Relaxed point defects in Tl2Te2Ba (R-3m)

Each is one defect in a periodic cell, named by the atoms that it adds and removes. Nearby atoms may have rearranged, and its site needn't be the most stable one. Unless it was free, the lattice is the bulk crystal's, which may come from another functional.

One Te vacancy (Ba10Te19Tl20, charge +2), relaxed in r2SCAN:
49
Lattice="4.8847 5.6404 9.5941 12.2118 -4.2303 0 7.3271 7.0505 -9.5941" pbc="T T T"
Te 9.768 5.64 -7.492
Te 14.665 5.658 -7.514
Tl 12.228 4.236 -5.879
Tl 17.089 4.233 -5.865
Tl 9.74 8.473 -5.894
Tl 7.325 4.214 -5.834
Tl 4.853 2.815 -3.768
Tl 9.8 2.844 -3.783
Tl 7.325 7.041 -3.777
Tl 12.104 7.069 -3.824
Tl 17.108 7.074 -3.793
Tl 14.638 2.963 -3.676
Te 7.329 1.318 -2.187
Te 12.239 9.912 -2.187
Te 2.451 1.404 -2.088
Te 12.232 1.417 -2.137
Te 17.106 1.443 -2.071
Te 14.593 5.706 -2.134
Te 19.511 5.584 -2.005
Te 9.721 5.657 -2.037
Ba 7.308 4.041 -0.161
Ba 16.925 4.306 -0.107
Ba 9.929 8.541 -0.124
Ba 0.032 0.006 0.018
Ba 4.878 -0.02 -0.004
Ba 9.79 -0.014 -0.017
Ba 14.649 -0.002 -0.02
Ba 12.178 4.219 -0.005
Ba 14.668 8.512 -0.005
Ba 19.54 8.471 0.011
Te 12.206 -1.4 2.077
Te 14.681 2.817 2.088
Te 4.899 2.859 2.076
Te 9.731 2.858 2.079
Te 17.109 7.026 2.075
Te 21.961 7.017 2.085
Te 12.197 7.053 2.068
Tl 12.202 1.396 3.692
Tl 7.308 1.41 3.757
Tl 14.654 5.633 3.762
Tl 19.538 6.053 3.945
Tl 16.738 1.185 3.976
Tl 10.18 5.436 3.964
Tl 17.139 4.225 5.828
Tl 7.398 4.286 5.784
Tl 14.483 -0.094 5.919
Tl 12.352 4.065 5.903
Te 9.793 2.82 7.459
Te 14.692 2.766 7.495

One Te vacancy (Ba10Te19Tl20, charge -2), relaxed in r2SCAN:
49
Lattice="4.8847 5.6404 9.5941 12.2118 -4.2303 0 7.3271 7.0505 -9.5941" pbc="T T T"
Ba 7.293 7.026 -9.386
Te 14.703 5.682 -7.463
Te 9.82 5.642 -7.346
Tl 9.847 8.55 -5.799
Tl 7.293 4.152 -5.696
Tl 16.996 4.28 -5.668
Tl 12.374 4.272 -5.63
Tl 14.753 1.829 -4.365
Tl 4.431 2.699 -3.992
Tl 9.827 2.756 -3.711
Tl 7.338 7.066 -3.717
Tl 12.26 7.169 -3.652
Tl 17.069 7.169 -3.663
Te 7.399 1.341 -2.098
Te 12.281 1.408 -2.065
Te 17.169 1.411 -2.055
Te 9.816 5.657 -2.061
Te 19.565 5.667 -2.052
Te 14.649 5.764 -2.045
Te 2.386 1.375 -1.882
Te 12.158 9.852 -1.866
Ba 7.39 4.12 -0.136
Ba 17.039 4.314 -0.081
Ba 9.835 -0.044 -0.034
Ba 12.271 4.231 0.017
Ba 4.929 0.023 0.07
Ba 14.704 0.04 0.056
Ba 9.678 8.42 0.099
Ba 14.652 8.482 0.141
Ba 19.548 8.474 0.06
Te 9.832 2.789 2.09
Te 14.762 2.843 2.112
Te 4.985 2.9 2.105
Te 12.249 -1.359 2.193
Te 12.135 7.014 2.175
Te 21.897 6.978 2.242
Te 17.084 7.062 2.219
Tl 9.072 5.818 3.015
Tl 5.899 6.165 3.008
Tl 19.325 4.952 3.107
Tl 7.371 1.487 3.764
Tl 12.351 1.502 3.886
Tl 14.593 5.496 3.913
Tl 11.348 4.8 5.232
Tl 14.79 0.084 5.923
Tl 17.169 4.198 5.913
Tl 7.314 4.293 5.962
Te 14.704 2.733 7.636
Te 9.745 2.87 7.605

One Te vacancy (Ba10Te19Tl20, charge +1, atomic moments summing to 0.2 μB), relaxed in r2SCAN:
49
Lattice="4.8847 5.6404 9.5941 12.2118 -4.2303 0 7.3271 7.0505 -9.5941" pbc="T T T"
Te 9.771 5.643 -7.504
Te 14.663 5.654 -7.512
Tl 12.229 4.24 -5.865
Tl 9.756 8.463 -5.863
Tl 7.333 4.231 -5.839
Tl 17.093 4.237 -5.85
Tl 4.872 2.836 -3.757
Tl 9.786 2.844 -3.762
Tl 12.163 7.055 -3.772
Tl 14.648 2.813 -3.746
Tl 7.319 7.061 -3.747
Tl 17.098 7.05 -3.748
Te 2.45 1.407 -2.102
Te 7.33 1.391 -2.121
Te 12.213 1.407 -2.109
Te 14.63 5.645 -2.104
Te 12.224 9.88 -2.122
Te 17.114 1.433 -2.044
Te 19.522 5.61 -2.026
Te 9.741 5.66 -2.043
Ba 7.318 4.148 -0.062
Ba 9.846 8.507 -0.053
Ba 0.016 0.013 0.001
Ba 4.878 -0.011 -0.005
Ba 9.785 -0.013 -0.011
Ba 14.645 -0.006 -0.009
Ba 12.192 4.217 -0.002
Ba 17.01 4.266 -0.036
Ba 14.66 8.48 0.002
Ba 19.543 8.469 0.005
Te 12.209 -1.408 2.088
Te 4.888 2.833 2.081
Te 9.751 2.836 2.091
Te 14.656 2.81 2.097
Te 12.203 7.048 2.082
Te 17.103 7.044 2.088
Te 21.976 7.046 2.089
Tl 12.191 1.386 3.735
Tl 19.538 5.725 3.738
Tl 17.001 1.348 3.768
Tl 7.317 1.403 3.757
Tl 9.898 5.577 3.781
Tl 14.652 5.633 3.764
Tl 12.226 4.179 5.846
Tl 17.114 4.22 5.828
Tl 7.363 4.259 5.811
Tl 14.617 -0.011 5.853
Te 9.774 2.814 7.492
Te 14.658 2.803 7.489

One Te vacancy (Ba10Te19Tl20, charge -1, atomic moments summing to 1 μB), loosely relaxed in r2SCAN:
49
Lattice="4.8847 5.6404 9.5941 12.2118 -4.2303 0 7.3271 7.0505 -9.5941" pbc="T T T"
Te 9.726 5.595 -7.489
Te 14.623 5.597 -7.479
Tl 7.295 4.205 -5.805
Tl 12.174 4.204 -5.814
Tl 17.058 4.213 -5.802
Tl 9.78 8.429 -5.842
Tl 14.614 2.678 -3.757
Tl 4.788 2.783 -3.737
Tl 9.745 2.773 -3.714
Tl 7.281 7.044 -3.715
Tl 12.142 7.033 -3.706
Tl 17.049 7.039 -3.742
Te 7.293 1.39 -2.057
Te 12.181 1.353 -2.052
Te 14.597 5.612 -2.075
Te 2.411 1.405 -2.02
Te 17.056 1.379 -2.034
Te 9.685 5.623 -2.04
Te 19.489 5.603 -2.036
Te 12.146 9.828 -2.04
Ba 4.851 -0.038 0.03
Ba 9.74 -0.046 0.02
Ba 12.146 4.208 0.026
Ba 14.615 8.432 0.003
Ba 19.505 8.433 0.018
Ba 24.387 8.451 0.014
Ba 14.646 -0.001 0.115
Ba 7.249 4.192 0.068
Ba 17.011 4.192 0.056
Ba 9.686 8.424 0.075
Te 12.168 -1.435 2.131
Te 4.85 2.728 2.125
Te 9.707 2.783 2.114
Te 14.552 2.846 2.118
Te 17.051 7.042 2.11
Te 12.191 7.059 2.1
Te 21.968 7.058 2.113
Tl 7.082 6.913 2.441
Tl 19.529 5.588 3.688
Tl 9.735 5.66 3.694
Tl 7.23 1.377 3.768
Tl 12.196 1.428 3.751
Tl 14.594 5.574 3.764
Tl 14.624 -0.007 5.825
Tl 17.086 4.141 5.788
Tl 12.101 4.225 5.834
Tl 7.244 4.284 5.784
Te 9.712 2.784 7.517
Te 14.607 2.784 7.534

One Te vacancy (Ba10Te19Tl20, charge -3, atomic moments summing to 0.3 μB), relaxed in r2SCAN:
49
Lattice="4.8847 5.6404 9.5941 12.2118 -4.2303 0 7.3271 7.0505 -9.5941" pbc="T T T"
Ba 7.295 7.021 -9.528
Te 14.652 5.618 -7.472
Te 9.763 5.62 -7.443
Tl 7.318 4.213 -5.754
Tl 9.786 8.449 -5.806
Tl 12.245 4.223 -5.719
Tl 17.062 4.268 -5.738
Tl 14.677 2.182 -4.141
Tl 4.691 2.742 -3.828
Tl 9.759 2.77 -3.694
Tl 7.272 7.049 -3.671
Tl 17.006 7.051 -3.665
Tl 12.186 7.08 -3.647
Te 7.317 1.363 -2.08
Te 17.077 1.376 -2.057
Te 2.424 1.397 -1.962
Te 12.213 1.389 -2.038
Te 9.704 5.631 -2.027
Te 19.51 5.628 -2.008
Te 14.562 5.678 -2.031
Te 12.142 9.836 -1.962
Ba 9.765 -0.058 -0.024
Ba 4.886 -0.033 0.033
Ba 7.275 4.147 0.041
Ba 16.977 4.239 0.038
Ba 14.682 0.03 0.111
Ba 12.144 4.234 0.067
Ba 14.611 8.442 0.075
Ba 19.534 8.43 0.058
Ba 9.68 8.42 0.174
Tl 7.07 6.926 2.009
Te 12.194 -1.422 2.12
Te 4.859 2.72 2.131
Te 9.727 2.73 2.122
Te 14.545 2.854 2.125
Te 12.203 7.048 2.2
Te 17.048 7.078 2.169
Te 21.977 7.069 2.208
Tl 19.544 5.206 3.583
Tl 9.382 5.888 3.556
Tl 7.255 1.4 3.773
Tl 12.23 1.437 3.824
Tl 14.63 5.531 3.847
Tl 11.624 4.502 5.428
Tl 17.152 4.2 5.834
Tl 7.399 4.311 5.8
Tl 14.67 0.023 5.893
Te 14.654 2.744 7.58
Te 9.72 2.781 7.573

One Tl vacancy (Ba10Te20Tl19, charge -1), relaxed in r2SCAN:
49
Lattice="4.8847 5.6404 9.5941 12.2118 -4.2303 0 7.3271 7.0505 -9.5941" pbc="T T T"
Te 9.769 5.637 -7.514
Te 14.69 5.615 -7.474
Tl 12.224 4.199 -5.858
Tl 17.211 4.141 -5.705
Tl 7.319 4.366 -5.72
Tl 9.656 8.389 -5.716
Tl 14.685 2.755 -3.728
Tl 4.847 2.874 -3.731
Tl 9.787 2.873 -3.729
Tl 12.183 6.989 -3.743
Tl 17.163 7.047 -3.74
Te 2.424 1.397 -2.071
Te 7.312 1.405 -2.101
Te 12.204 1.392 -2.069
Te 17.068 1.377 -2.133
Te 9.802 5.619 -2.131
Te 14.671 5.629 -2.104
Te 19.545 5.674 -2.138
Te 12.212 9.871 -2.106
Ba 17.143 4.198 -0.101
Ba 7.321 4.254 -0.085
Ba 9.747 8.447 -0.093
Ba 4.892 0.007 0.023
Ba 9.75 0.006 0.018
Ba 14.669 -0.003 0.007
Ba 12.214 4.258 -0.013
Ba 19.541 8.448 -0.012
Ba 24.406 8.449 0.013
Ba 14.643 8.459 -0.012
Te 17.096 7.028 2.048
Te 12.191 -1.412 2.085
Te 4.858 2.803 2.112
Te 9.767 2.845 2.064
Te 14.674 2.835 2.065
Te 7.339 7.048 2.063
Te 21.961 7.028 2.075
Te 12.199 7.119 2.101
Tl 12.214 1.414 3.717
Tl 17.083 1.39 3.741
Tl 19.538 5.629 3.718
Tl 9.779 5.672 3.743
Tl 14.646 5.673 3.737
Tl 7.329 1.394 3.767
Tl 7.326 4.24 5.839
Tl 12.211 4.241 5.835
Tl 17.091 4.234 5.842
Tl 14.598 0.009 5.86
Te 9.775 2.839 7.508
Te 14.651 2.838 7.512

One interstitial Te atom (Ba10Te21Tl20, charge -2), loosely relaxed in r2SCAN:
51
Lattice="4.8847 5.6404 9.5941 12.2118 -4.2303 0 7.3271 7.0505 -9.5941" pbc="T T T"
Te 9.732 5.53 -7.755
Te 14.572 5.658 -7.591
Tl 17.03 4.261 -5.956
Tl 7.397 4.252 -5.909
Tl 12.132 4.279 -5.942
Tl 10.39 8.083 -5.678
Tl 14.616 2.77 -3.834
Tl 4.824 2.875 -3.812
Tl 9.811 2.853 -3.812
Tl 17.067 6.94 -3.762
Tl 7.208 7.147 -3.81
Tl 12.616 6.917 -3.712
Te 7.273 1.496 -2.255
Te 9.821 5.734 -2.266
Tl 22.001 7.034 -2.317
Te 12.623 9.666 -2.166
Te 16.956 1.403 -2.103
Te 2.408 1.461 -2.127
Te 12.202 1.455 -2.09
Te 14.775 5.445 -2.001
Te 19.193 5.468 -1.931
Ba 7.308 4.346 -0.203
Ba 4.869 -0.005 -0.148
Ba 9.642 0.146 -0.069
Ba 12.158 4.287 -0.067
Ba 9.853 8.524 -0.117
Ba 19.612 8.454 -0.059
Ba 14.84 8.332 -0.04
Ba 14.546 -0.032 0.178
Ba 17.051 4.092 0.21
Te 11.873 -1.477 1.833
Te 5.053 2.783 1.852
Te 9.639 3.017 1.884
Te 7.504 7.102 1.966
Te 12.254 7.11 2.002
Te 14.474 2.931 2.087
Te 17.203 7.039 2.119
Te 22.016 7.044 2.075
Tl 7.376 1.517 3.606
Tl 9.791 5.698 3.65
Tl 19.622 5.558 3.685
Tl 14.633 5.691 3.712
Tl 11.985 1.392 3.755
Tl 16.894 1.333 3.88
Te 14.404 -0.351 4.496
Tl 12.19 4.288 5.676
Tl 7.437 4.27 5.756
Tl 17.115 4.358 5.761
Te 9.868 2.787 7.416
Te 14.617 3.184 7.371
Ba 17.038 1.397 9.466

One interstitial Te atom (Ba10Te21Tl20, charge -1, atomic moments summing to 0.5 μB), relaxed in r2SCAN:
51
Lattice="4.8847 5.6404 9.5941 12.2118 -4.2303 0 7.3271 7.0505 -9.5941" pbc="T T T"
Te 9.72 5.619 -7.715
Te 14.581 5.678 -7.569
Tl 12.153 4.247 -5.961
Tl 17.064 4.197 -6.001
Tl 7.375 4.284 -5.909
Tl 10.381 8.052 -5.621
Tl 9.822 2.89 -3.768
Tl 4.812 2.967 -3.803
Tl 17.278 6.959 -3.78
Tl 14.696 2.808 -3.746
Tl 12.55 6.73 -3.68
Tl 7.276 7.126 -3.734
Te 12.428 9.515 -2.195
Te 12.238 1.443 -2.072
Te 2.436 1.454 -2.15
Te 7.228 1.704 -2.137
Te 9.82 5.664 -2.133
Te 17.017 1.415 -2
Te 14.9 5.519 -1.996
Te 19.51 5.567 -1.899
Ba 4.866 0.033 -0.106
Ba 9.583 0.22 -0.138
Ba 19.603 8.527 -0.053
Ba 12.263 4.264 -0.028
Ba 7.332 4.371 0.022
Ba 9.818 8.397 0.02
Ba 14.806 8.386 -0.033
Ba 14.514 -0.085 0.247
Ba 17.167 4.168 0.162
Te 11.678 -1.77 1.435
Te 5.059 2.759 2.035
Te 9.779 2.932 2.021
Te 22.013 7.01 1.977
Te 14.651 2.965 2.114
Te 12.286 7.085 2.073
Te 17.198 7.082 2.085
Te 7.363 7.055 2.217
Te 13.457 -0.762 3.679
Tl 7.43 1.407 3.73
Tl 19.611 5.679 3.711
Tl 16.812 1.221 3.838
Tl 9.82 5.688 3.752
Tl 14.712 5.729 3.754
Tl 12.192 2.038 4.03
Tl 7.38 4.238 5.763
Tl 17.123 4.32 5.784
Tl 12.206 4.593 5.9
Tl 14.726 -0.017 6.351
Te 9.834 2.849 7.416
Te 14.564 3.095 7.399
Ba 4.845 5.407 9.209

One interstitial Ba atom (Ba11Te20Tl20, charge +2), loosely relaxed in r2SCAN:
51
Lattice="4.8847 5.6404 9.5941 12.2118 -4.2303 0 7.3271 7.0505 -9.5941" pbc="T T T"
Te 14.469 5.742 -7.778
Te 9.724 5.71 -7.624
Ba 17.109 4.208 -6.488
Tl 7.307 4.171 -6.019
Tl 12.082 4.362 -5.991
Tl 9.822 8.522 -5.992
Tl 14.245 2.721 -3.987
Tl 4.913 2.84 -3.904
Tl 9.731 2.782 -3.919
Tl 7.685 6.83 -3.887
Tl 17.01 7.49 -3.945
Tl 12.287 7.028 -3.839
Tl 17.078 4.279 -3.333
Te 7.287 1.447 -2.243
Te 12.171 1.407 -2.205
Te 9.882 5.512 -2.187
Te 12.228 9.799 -2.22
Te 17.229 1.468 -2.098
Te 19.548 5.559 -2.06
Te 14.673 5.611 -1.989
Ba 4.785 0.118 -0.182
Ba 9.716 0.06 -0.22
Ba 14.732 0.063 -0.199
Ba 19.443 8.433 -0.182
Ba 9.821 8.296 -0.13
Ba 7.394 4.203 -0.044
Ba 12.236 4.154 0.03
Ba 14.652 8.482 -0.015
Ba 17.14 4.225 0.314
Te 12.375 -1.32 1.774
Te 21.975 6.855 1.778
Te 4.872 2.867 1.975
Te 12.236 7.016 2.032
Te 9.771 2.751 2.067
Te 14.65 2.759 2.098
Te 7.407 6.979 2.11
Te 17.12 7.13 2.12
Tl 7.216 1.449 3.58
Tl 12.274 1.357 3.656
Tl 17.112 1.365 3.717
Tl 9.825 5.575 3.735
Tl 14.642 5.631 3.701
Tl 19.609 5.569 3.653
Tl 7.294 4.241 5.698
Tl 12.232 4.232 5.744
Tl 17.04 4.216 5.697
Tl 14.675 -0.024 5.766
Te 7.317 7.108 7.275
Te 14.623 2.795 7.419
Te 9.719 2.905 7.421
Ba 4.948 5.604 9.305

One interstitial Ba atom (Ba11Te20Tl20, charge +1, atomic moments summing to 0.4 μB), loosely relaxed in r2SCAN:
51
Lattice="4.8847 5.6404 9.5941 12.2118 -4.2303 0 7.3271 7.0505 -9.5941" pbc="T T T"
Te 14.474 5.741 -7.776
Te 9.714 5.707 -7.631
Ba 17.096 4.238 -6.351
Tl 7.286 4.158 -5.996
Tl 12.077 4.389 -6.007
Tl 9.816 8.532 -5.968
Tl 14.242 2.79 -4.036
Tl 17.016 7.405 -3.951
Tl 4.919 2.816 -3.874
Tl 9.748 2.788 -3.909
Tl 7.626 6.837 -3.907
Tl 12.228 7.047 -3.834
Tl 17.066 4.221 -3.115
Te 7.316 1.409 -2.24
Te 12.195 1.413 -2.208
Te 9.833 5.527 -2.175
Te 12.25 9.835 -2.216
Te 17.229 1.278 -2.136
Te 19.683 5.639 -2.135
Te 14.518 5.692 -2.07
Ba 14.733 0.046 -0.193
Ba 4.786 0.094 -0.191
Ba 9.74 0.051 -0.201
Ba 19.482 8.441 -0.188
Ba 9.828 8.334 -0.136
Ba 7.393 4.179 -0.041
Ba 12.22 4.17 0.006
Ba 14.652 8.481 -0.034
Ba 17.15 4.24 0.249
Te 12.358 -1.33 1.795
Te 21.987 6.885 1.819
Te 4.875 2.85 1.974
Te 12.244 7.014 2.023
Te 9.784 2.741 2.068
Te 14.655 2.776 2.064
Te 7.415 6.988 2.075
Te 17.127 7.134 2.099
Tl 7.211 1.432 3.601
Tl 12.298 1.348 3.665
Tl 17.096 1.369 3.701
Tl 9.819 5.601 3.717
Tl 14.658 5.633 3.681
Tl 19.621 5.562 3.662
Tl 7.308 4.232 5.69
Tl 12.228 4.228 5.721
Tl 17.053 4.23 5.688
Tl 14.693 -0.01 5.775
Te 7.294 7.081 7.284
Te 14.642 2.826 7.396
Te 9.732 2.873 7.41
Ba 4.921 5.62 9.34

One interstitial Tl atom (Ba10Te20Tl21, charge +3), relaxed in r2SCAN:
51
Lattice="4.8847 5.6404 9.5941 12.2118 -4.2303 0 7.3271 7.0505 -9.5941" pbc="T T T"
Te 9.77 5.528 -7.584
Te 14.655 5.655 -7.51
Tl 7.303 4.172 -5.896
Tl 12.213 4.156 -5.891
Tl 17.038 4.194 -5.816
Tl 9.801 7.965 -5.71
Tl 4.9 2.809 -3.796
Tl 14.594 2.814 -3.801
Tl 9.722 2.856 -3.791
Tl 12.287 6.9 -3.751
Tl 7.28 6.952 -3.805
Tl 16.993 7.024 -3.753
Te 2.446 1.372 -2.187
Te 17.085 1.451 -2.181
Te 19.593 5.66 -2.178
Te 12.193 9.929 -2.223
Te 7.315 1.405 -2.076
Te 12.15 1.423 -2.143
Te 9.775 5.646 -2.133
Te 14.676 5.577 -2.079
Ba 14.643 -0.007 -0.26
Ba 7.277 4.278 -0.085
Ba 0.062 0.027 0.008
Ba 4.869 -0.006 -0.024
Ba 9.756 0.024 0.012
Ba 12.177 4.196 -0.016
Ba 17.097 4.192 0.017
Ba 14.67 8.39 -0.032
Ba 9.842 8.465 -0.021
Ba 19.518 8.47 0.046
Te 9.633 2.866 2.022
Te 7.421 7.111 2.002
Te 22.016 7.082 2.035
Te 12.307 -1.334 2.142
Te 14.636 2.707 2.134
Te 4.788 2.891 2.108
Te 12.241 7.016 2.05
Te 17.083 7.011 2.068
Tl 14.669 0.003 3.497
Tl 9.805 5.698 3.687
Tl 19.612 5.694 3.699
Tl 7.287 1.382 3.77
Tl 14.649 5.682 3.783
Tl 17.555 1.637 3.912
Tl 11.782 1.66 3.873
Tl 7.514 4.207 5.789
Tl 17.148 4.354 5.79
Tl 12.149 4.343 5.851
Tl 14.653 0.004 6.431
Te 14.669 2.762 7.427
Te 9.777 2.789 7.49

One interstitial Tl atom (Ba10Te20Tl21, charge +1), relaxed in r2SCAN:
51
Lattice="4.8847 5.6404 9.5941 12.2118 -4.2303 0 7.3271 7.0505 -9.5941" pbc="T T T"
Te 9.787 5.544 -7.573
Te 14.631 5.649 -7.513
Tl 7.305 4.208 -5.867
Tl 17.065 4.214 -5.88
Tl 12.223 4.205 -5.845
Tl 9.789 8.051 -5.805
Tl 4.879 2.813 -3.798
Tl 9.74 2.842 -3.809
Tl 14.624 2.822 -3.811
Tl 7.26 7.072 -3.764
Tl 12.286 7.027 -3.733
Tl 17.071 6.985 -3.737
Te 2.435 1.373 -2.182
Te 17.069 1.427 -2.168
Te 9.761 5.666 -2.17
Te 7.308 1.427 -2.129
Te 12.172 1.444 -2.145
Te 14.661 5.593 -2.121
Te 19.439 5.578 -2.012
Te 12.387 9.784 -2.027
Ba 14.626 -0.011 -0.214
Ba 4.886 -0.025 -0.072
Ba 7.296 4.274 -0.119
Ba 12.175 4.253 -0.055
Ba 9.731 0.073 0.006
Ba 17.059 4.198 0.015
Ba 14.737 8.36 0.012
Ba 9.83 8.456 -0.034
Ba 19.533 8.463 0.028
Te 12.158 -1.424 2.012
Te 4.925 2.8 1.984
Te 9.67 2.912 2.029
Te 14.601 2.864 2.033
Te 7.407 7.081 2.014
Te 22.001 7.051 2.044
Te 12.231 7.04 2.078
Te 17.131 7.012 2.132
Tl 14.656 -0.009 3.434
Tl 7.296 1.391 3.729
Tl 19.592 5.647 3.743
Tl 11.864 1.615 3.782
Tl 17.471 1.583 3.82
Tl 9.801 5.671 3.75
Tl 14.644 5.653 3.755
Tl 7.419 4.141 5.846
Tl 12.247 4.282 5.875
Tl 17.043 4.296 5.85
Tl 14.69 -0.005 6.465
Te 9.804 2.775 7.477
Te 14.65 2.951 7.601
Ba 4.914 5.633 9.564

One interstitial Tl atom (Ba10Te20Tl21, charge +2, atomic moments summing to 0.6 μB), relaxed in r2SCAN:
51
Lattice="4.8847 5.6404 9.5941 12.2118 -4.2303 0 7.3271 7.0505 -9.5941" pbc="T T T"
Te 9.779 5.535 -7.574
Te 14.644 5.653 -7.505
Tl 7.306 4.193 -5.887
Tl 12.213 4.174 -5.868
Tl 17.059 4.203 -5.846
Tl 9.791 8.018 -5.768
Tl 4.895 2.814 -3.799
Tl 9.727 2.844 -3.8
Tl 14.607 2.818 -3.804
Tl 7.276 7.005 -3.784
Tl 12.275 6.954 -3.748
Tl 17.026 7.011 -3.747
Te 2.446 1.375 -2.185
Te 17.079 1.438 -2.174
Te 7.309 1.413 -2.102
Te 12.16 1.43 -2.145
Te 14.665 5.588 -2.102
Te 19.502 5.614 -2.085
Te 9.768 5.65 -2.146
Te 12.29 9.859 -2.131
Ba 14.631 -0.011 -0.231
Ba 7.288 4.274 -0.097
Ba 0.055 0.012 -0.007
Ba 4.875 -0.019 -0.044
Ba 9.746 0.044 0.01
Ba 12.173 4.22 -0.038
Ba 17.084 4.2 0.009
Ba 14.699 8.387 -0.019
Ba 9.832 8.458 -0.027
Ba 19.522 8.47 0.04
Te 4.852 2.845 2.044
Te 9.654 2.885 2.032
Te 7.411 7.093 2.009
Te 22.01 7.069 2.034
Te 12.237 -1.379 2.072
Te 14.627 2.784 2.073
Te 12.239 7.027 2.061
Te 17.104 7.013 2.095
Tl 14.658 0.001 3.494
Tl 9.804 5.688 3.715
Tl 19.607 5.673 3.715
Tl 7.286 1.389 3.755
Tl 11.829 1.633 3.825
Tl 14.651 5.663 3.763
Tl 17.508 1.599 3.853
Tl 7.471 4.187 5.812
Tl 17.106 4.323 5.812
Tl 12.199 4.314 5.859
Tl 14.658 -0.001 6.487
Te 9.792 2.789 7.48
Te 14.666 2.863 7.519

Te in place of one Ba atom (Ba9Te21Tl20, charge -2), loosely relaxed in r2SCAN:
50
Lattice="4.8847 5.6404 9.5941 12.2118 -4.2303 0 7.3271 7.0505 -9.5941" pbc="T T T"
Te 14.577 5.718 -7.565
Te 9.862 5.619 -7.511
Te 17.174 0.815 -6.662
Tl 17.208 4.203 -6.195
Tl 12.196 4.276 -5.855
Tl 9.789 8.439 -5.876
Tl 7.789 4.017 -5.691
Tl 17.115 7.007 -3.86
Tl 14.733 2.793 -3.819
Tl 5.011 2.864 -3.796
Tl 7.324 7.034 -3.792
Tl 12.226 7.045 -3.829
Tl 9.947 2.811 -3.589
Te 2.545 1.515 -2.253
Te 12.234 9.778 -2.285
Te 17.158 1.417 -2.064
Te 14.693 5.635 -2.129
Te 19.535 5.658 -2.127
Te 12.304 1.347 -2.021
Te 7.426 1.41 -2.029
Te 9.815 5.719 -2.035
Ba 4.793 0.036 -0.085
Ba 17.125 4.249 -0.052
Ba 14.599 8.549 -0.093
Ba 19.341 8.54 -0.099
Ba 14.695 -0.06 -0.005
Ba 7.388 4.246 -0.011
Ba 12.253 4.231 -0.029
Ba 9.854 8.73 0.041
Ba 9.86 -0.106 0.075
Te 22.593 8.103 0.666
Te 14.71 2.865 2.039
Te 12.268 7.029 2.027
Te 17.044 7.05 2.013
Te 7.344 7.062 2.029
Te 4.931 2.831 2.061
Te 9.8 2.845 2.056
Te 12.362 -1.137 2.247
Tl 7.322 1.438 3.744
Tl 17.113 1.437 3.69
Tl 14.685 5.643 3.74
Tl 9.796 5.656 3.734
Tl 12.292 1.545 3.813
Tl 19.179 5.449 3.878
Tl 14.678 0.009 5.822
Tl 7.243 4.325 5.779
Tl 12.224 4.309 5.836
Tl 16.998 4.142 5.963
Te 9.674 2.871 7.36
Te 14.535 2.854 7.475

Te in place of one Ba atom (Ba9Te21Tl20, charge -4), loosely relaxed in r2SCAN:
50
Lattice="4.8847 5.6404 9.5941 12.2118 -4.2303 0 7.3271 7.0505 -9.5941" pbc="T T T"
Te 14.615 5.635 -7.579
Te 10.393 5.057 -7.043
Tl 9.393 8.135 -6.266
Tl 7.414 4.451 -6.087
Tl 17.007 4.222 -5.896
Tl 12.652 3.766 -5.702
Tl 11.97 7.013 -3.994
Tl 5.236 3.014 -3.946
Tl 17.058 7.008 -3.795
Tl 9.721 2.823 -3.748
Tl 7.262 7.007 -3.707
Tl 14.813 2.715 -3.558
Te 12.137 9.727 -2.278
Te 14.603 5.633 -2.075
Te 19.489 5.605 -2.111
Te 12.205 1.363 -2.013
Te 9.719 5.621 -2.042
Te 17.135 1.248 -1.901
Te 7.32 1.463 -1.933
Ba 17.036 4.149 -0.065
Ba 19.544 8.501 -0.106
Ba 14.583 8.585 -0.057
Ba 9.769 -0.091 0.033
Ba 4.547 0.008 0.009
Ba 12.193 4.22 0.002
Ba 9.785 8.558 -0.047
Ba 14.42 -0.459 0.074
Ba 7.317 4.203 0.113
Te 1.168 0.515 0.551
Te 17.075 6.923 1.892
Te 14.616 2.774 2.033
Te 7.303 7.101 2.034
Te 12.19 7.09 2.031
Te 9.739 2.885 2.106
Te 21.81 7.059 2.057
Te 4.901 2.825 2.171
Te 11.908 -0.867 2.582
Tl 17.081 1.437 3.719
Tl 14.671 5.596 3.656
Tl 19.503 5.653 3.733
Tl 7.292 1.391 3.761
Tl 9.697 5.729 3.799
Tl 12.122 1.757 4.004
Tl 14.616 -0.115 5.709
Tl 7.22 4.245 5.815
Tl 17.083 4.238 5.804
Tl 12.218 4.418 5.873
Te 7.663 7.264 6.86
Te 14.521 2.89 7.353
Te 9.698 2.859 7.452

Te in place of one Ba atom (Ba9Te21Tl20, charge -1, atomic moments summing to 0.6 μB), relaxed in r2SCAN:
50
Lattice="4.8847 5.6404 9.5941 12.2118 -4.2303 0 7.3271 7.0505 -9.5941" pbc="T T T"
Te 14.567 5.705 -7.563
Te 9.859 5.618 -7.501
Te 17.193 0.846 -6.661
Tl 17.203 4.24 -6.149
Tl 9.793 8.454 -5.874
Tl 7.798 4.016 -5.771
Tl 12.198 4.278 -5.845
Tl 17.119 7.009 -3.856
Tl 14.728 2.804 -3.822
Tl 5.008 2.865 -3.801
Tl 7.324 7.039 -3.788
Tl 12.228 7.047 -3.816
Tl 9.909 2.835 -3.613
Te 2.514 1.522 -2.276
Te 12.243 9.787 -2.283
Te 7.412 1.412 -2.057
Te 12.262 1.368 -2.059
Te 17.141 1.422 -2.078
Te 14.696 5.632 -2.134
Te 19.54 5.661 -2.122
Te 9.818 5.704 -2.047
Ba 4.791 0.051 -0.086
Ba 17.125 4.238 -0.053
Ba 14.609 8.54 -0.105
Ba 19.327 8.533 -0.084
Ba 14.685 -0.05 -0.012
Ba 12.253 4.239 -0.027
Ba 7.376 4.253 -0.015
Ba 9.869 8.709 0.02
Ba 9.836 -0.073 0.092
Te 22.646 8.082 0.666
Te 4.918 2.837 2.05
Te 14.706 2.864 2.048
Te 12.287 7.036 2.03
Te 17.059 7.04 2.038
Te 7.363 7.064 2.04
Te 9.796 2.854 2.063
Te 12.344 -1.15 2.237
Tl 7.319 1.44 3.742
Tl 17.117 1.428 3.686
Tl 14.685 5.635 3.733
Tl 9.811 5.655 3.742
Tl 12.283 1.539 3.795
Tl 19.161 5.416 3.898
Tl 14.673 0.002 5.818
Tl 7.256 4.318 5.775
Tl 12.265 4.275 5.859
Tl 16.967 4.135 5.988
Te 9.713 2.875 7.359
Te 14.568 2.811 7.548
